Relaxed point defects in Ti7Pd11In2 (Imm2)

Each is one defect in a periodic cell, named by the atoms that it adds and removes. Nearby atoms may have rearranged, and its site needn't be the most stable one. Unless it was free, the lattice is the bulk crystal's, which may come from another functional.

One interstitial C atom (CIn8Pd44Ti28, net moment 2.3 μB), relaxed in r2SCAN with the lattice free:
81
Lattice="4.8511 -0.0011 -4.8513 -9.2776 0.0011 0.4236 12.1239 29.6404 -12.1245" pbc="T T T"
Ti 10.106 29.617 -16.568
C 11.117 28.127 -15.56
Pd 14.489 25.42 -14.506
Ti 12.149 26.654 -14.53
Ti 12.123 29.618 -14.549
Pd 14.417 28.217 -14.433
Pd 9.829 25.317 -14.273
Ti 7.529 26.576 -14.299
Pd 9.632 28.198 -14.076
Pd 12.243 28.204 -12.26
In 12.142 19.365 -12.159
Pd 9.904 20.97 -12.197
Ti 12.153 22.528 -12.17
Pd 12.172 25.367 -12.188
Pd 7.751 28.2 -12.193
Pd 9.776 17.89 -12.017
Pd 7.561 25.33 -12.006
Ti 9.856 26.576 -11.974
In 7.497 19.493 -11.94
Ti 7.504 22.469 -11.947
Pd 9.845 23.749 -11.937
Pd 5.215 17.889 -11.829
Pd 5.221 23.759 -11.813
Ti 5.236 26.655 -11.742
Pd 5.104 20.979 -11.636
Ti 9.7 13.271 -9.718
In 9.693 16.361 -9.711
Pd 7.382 17.886 -9.658
Ti 9.689 19.534 -9.707
Ti 9.674 22.393 -9.69
Pd 7.368 23.759 -9.664
Pd 7.392 14.811 -9.603
Ti 5.062 13.258 -9.506
In 5.056 16.324 -9.501
Ti 5.05 19.343 -9.494
Pd 2.9 20.971 -9.496
Pd 7.192 20.978 -9.547
Ti 5.03 22.624 -9.474
Pd 2.722 14.817 -9.408
Pd 2.722 17.89 -9.369
Pd 2.642 23.75 -9.438
Ti 7.256 7.227 -7.273
Ti 7.266 10.089 -7.283
In 7.271 13.268 -7.288
Ti 7.278 16.353 -7.296
Pd 4.961 11.74 -7.227
Pd 4.966 14.813 -7.17
Ti 2.609 7.011 -7.053
Pd 4.77 8.646 -7.114
Pd 0.477 8.65 -7.066
Ti 2.627 10.286 -7.071
In 2.633 13.299 -7.078
Ti 2.64 16.37 -7.084
Pd 0.306 14.81 -6.985
Pd 0.297 11.738 -6.939
Pd 5.01 1.465 -5.026
Pd 4.899 4.282 -4.913
Ti 4.87 7.099 -4.885
Pd 2.624 8.65 -4.919
In 4.859 10.26 -4.875
Pd 0.372 1.461 -4.814
Ti 2.569 3.048 -4.713
Pd 0.257 4.263 -4.698
Pd 2.551 5.863 -4.684
Ti 0.225 7.17 -4.666
In 0.217 10.137 -4.658
Pd 2.497 11.736 -4.74
Ti 2.672 0.046 -4.611
Pd -2.066 11.737 -4.557
Ti -2.067 3.028 -4.498
Pd -2.054 5.866 -4.539
Pd -2.178 8.648 -4.364
Ti 0.053 3.028 -2.374
Pd 2.363 4.231 -2.381
Pd 0.093 5.865 -2.386
Ti -4.683 0.047 -2.264
Pd 2.252 1.451 -2.268
Ti -4.582 3.048 -2.162
Pd -2.267 4.279 -2.179
Pd -2.384 1.465 -2.059
Pd -4.613 5.865 -2.142
